Relaxed structures: Pnma LaAsTe(001) on P4mm BaTiO3(100)

1 cell of LaAsTe(001) on 2 of BaTiO3(100), with [010] along [001]; the film is strained by +0.7% and −3.5% in the plane and +1.1% along its normal. The learned potential PET-MAD placed the film on the substrate, for up to three pairs of terminations. DFT then relaxed up to 6 Å on each side of the interface, with the rest of the substrate held and the rest of the film rigid, and the same atoms of each slab alone.

The interface (10 As, 10 Ba, 10 La, 30 O, 10 Te and 10 Ti atoms), relaxed in r2SCAN+rVV10:
80
Lattice="0 4.0379 0 -7.9523 0 0 0 0 57.6" pbc="T T F"
O -5.971 1.968 6.535
O -1.995 1.968 6.535
Ba -7.943 0.02 6.58
Ba -3.966 0.02 6.58
O -3.985 1.98 8.445
O -0.009 1.98 8.445
Ti -5.949 2.074 8.428
Ti -1.972 2.074 8.428
O -5.966 3.969 8.438
O -1.99 3.969 8.438
Ba -7.949 0.014 10.485
Ba -3.973 0.014 10.485
O -5.966 1.972 10.475
O -1.99 1.972 10.475
O -3.976 1.974 12.445
O 0 1.974 12.445
Ti -5.964 2.087 12.445
Ti -1.988 2.087 12.445
O -5.964 3.953 12.445
O -1.988 3.953 12.445
Ba -3.976 0.013 14.434
Ba 0 0.013 14.434
O -5.964 1.974 14.434
O -1.988 1.974 14.434
O -3.976 1.974 16.422
O 0 1.974 16.422
Ti -5.964 2.087 16.422
Ti -1.988 2.087 16.422
O -5.964 3.953 16.422
O -1.988 3.953 16.422
Ba -3.976 0.013 18.41
Ba 0 0.013 18.41
O -5.964 1.974 18.41
O -1.988 1.974 18.41
Ti -5.93 2.088 20.334
O -4.014 1.97 20.39
O -0.009 1.968 20.433
Ti -1.963 2.081 20.412
O -5.978 3.946 20.411
O -1.997 3.945 20.396
Ba -3.94 0 22.391
Ba -0.034 0.002 22.391
O -5.877 1.974 22.441
O -2.055 1.958 22.377
O -7.947 1.971 24.232
Ti -6.025 2.093 24.257
Ti -1.838 2.047 24.448
O -5.913 3.919 24.437
O -2.177 3.921 24.386
O -4.18 1.915 24.871
La -4.013 3.966 26.365
Te -1.536 1.928 27.054
As -6.82 3.939 27.907
As -5.362 1.926 28.67
Te -2.887 3.934 29.91
La -0.29 1.919 30.02
La -4.245 1.92 31.988
Te -6.757 3.94 32.019
As -1.359 1.862 33.176
As -2.716 3.973 34.021
Te -5.281 1.901 35.184
La -7.791 3.918 35.215
La -3.814 3.918 37.22
Te -1.305 1.9 37.253
As -6.693 3.97 38.417
As -5.337 1.866 39.261
Te -2.782 3.94 40.417
La -0.27 1.919 40.451
La -4.245 1.92 42.459
Te -6.757 3.94 42.49
As -1.359 1.862 43.647
As -2.716 3.973 44.492
Te -5.281 1.901 45.655
La -7.791 3.918 45.686
Te -1.443 1.904 47.561
La -3.887 3.922 47.805
As -6.709 3.924 48.908
As -5.433 1.899 49.868
La -0.524 1.908 50.518
Te -2.761 3.93 51.093

The strained slab of Pnma LaAsTe(001) alone (10 As, 10 La and 10 Te atoms), relaxed in r2SCAN+rVV10:
30
Lattice="0 4.0379 0 -7.9523 0 0 0 0 38.4" pbc="T T F"
Te -1.27 1.898 7.011
La -3.561 3.917 7.465
As -6.618 3.917 8.18
As -5.289 1.898 9.175
La -0.197 1.897 10.256
Te -2.658 3.916 10.442
La -4.249 1.902 12.358
Te -6.761 3.921 12.389
As -1.364 1.844 13.546
As -2.72 3.954 14.391
Te -5.286 1.882 15.554
La -7.796 3.899 15.584
Te -1.31 1.881 17.623
La -3.819 3.9 17.59
As -6.697 3.952 18.787
As -5.341 1.848 19.63
La -0.274 1.901 20.821
Te -2.787 3.921 20.787
La -4.249 1.902 22.829
Te -6.761 3.921 22.86
As -1.364 1.844 24.017
As -2.72 3.954 24.862
Te -5.286 1.882 26.025
La -7.796 3.899 26.056
Te -1.447 1.886 27.931
La -3.891 3.904 28.175
As -6.713 3.905 29.278
As -5.437 1.881 30.237
La -0.528 1.89 30.887
Te -2.766 3.912 31.462

The interface (10 As, 10 Ba, 10 La, 30 O, 10 Te and 10 Ti atoms), relaxed in r2SCAN+rVV10:
80
Lattice="0 4.0379 0 -7.9523 0 0 0 0 60.48" pbc="T T F"
O -7.856 1.929 7.681
O -3.88 1.929 7.681
O -5.917 3.887 7.703
O -1.941 3.887 7.703
Ti -6.04 2.096 7.813
Ti -2.064 2.096 7.813
Ba -3.995 0.009 9.614
Ba -0.019 0.009 9.614
O -5.942 1.966 9.694
O -1.966 1.966 9.694
O -7.904 1.962 11.681
O -3.928 1.962 11.681
Ti -6.033 2.101 11.699
Ti -2.057 2.101 11.699
O -5.945 3.935 11.684
O -1.969 3.935 11.684
Ba -3.976 0.013 13.667
Ba 0 0.013 13.667
O -5.964 1.974 13.667
O -1.988 1.974 13.667
O -3.976 1.974 15.655
O 0 1.974 15.655
Ti -5.964 2.087 15.655
Ti -1.988 2.087 15.655
O -5.964 3.953 15.655
O -1.988 3.953 15.655
Ba -3.976 0.013 17.643
Ba 0 0.013 17.643
O -5.964 1.974 17.643
O -1.988 1.974 17.643
O -3.976 1.974 19.631
O 0 1.974 19.631
Ti -5.964 2.087 19.631
Ti -1.988 2.087 19.631
O -5.964 3.953 19.631
O -1.988 3.953 19.631
Ba -7.888 0.007 21.632
Ba -4.023 0.006 21.634
O -5.959 1.968 21.565
O -2.01 1.987 21.678
Ti -1.993 2.081 23.54
O -5.943 3.963 23.596
O -3.94 1.946 23.71
Ti -5.867 2.042 23.72
O -0.095 1.968 23.656
O -2.05 3.94 23.747
O -5.953 1.968 25.488
Ba -7.936 4.02 25.488
Ba -4.054 0.007 25.929
O -1.935 1.974 26.262
La -1.461 1.986 28.507
Te -6.909 4.001 28.574
As -4.456 1.982 29.476
As -3.041 4.002 30.365
Te -0.416 1.983 31.696
La -5.878 4.002 31.66
Te -4.403 1.978 33.704
La -1.891 3.998 33.673
As -6.958 0.018 34.861
As -0.362 1.946 35.706
La -5.437 2 36.9
Te -2.928 4.017 36.869
La -1.46 2 38.906
Te -6.904 4.018 38.938
As -4.339 1.948 40.102
As -2.983 0.014 40.946
Te -0.428 1.978 42.102
La -5.868 3.999 42.136
La -1.891 3.998 44.145
Te -4.403 1.978 44.175
As -6.958 0.018 45.332
As -0.362 1.946 46.177
Te -2.928 4.017 47.34
La -5.437 2 47.371
Te -7.041 4.014 49.246
La -1.533 1.996 49.49
As -4.355 1.994 50.594
As -3.079 4.019 51.553
La -6.122 4.01 52.203
Te -0.407 1.988 52.778
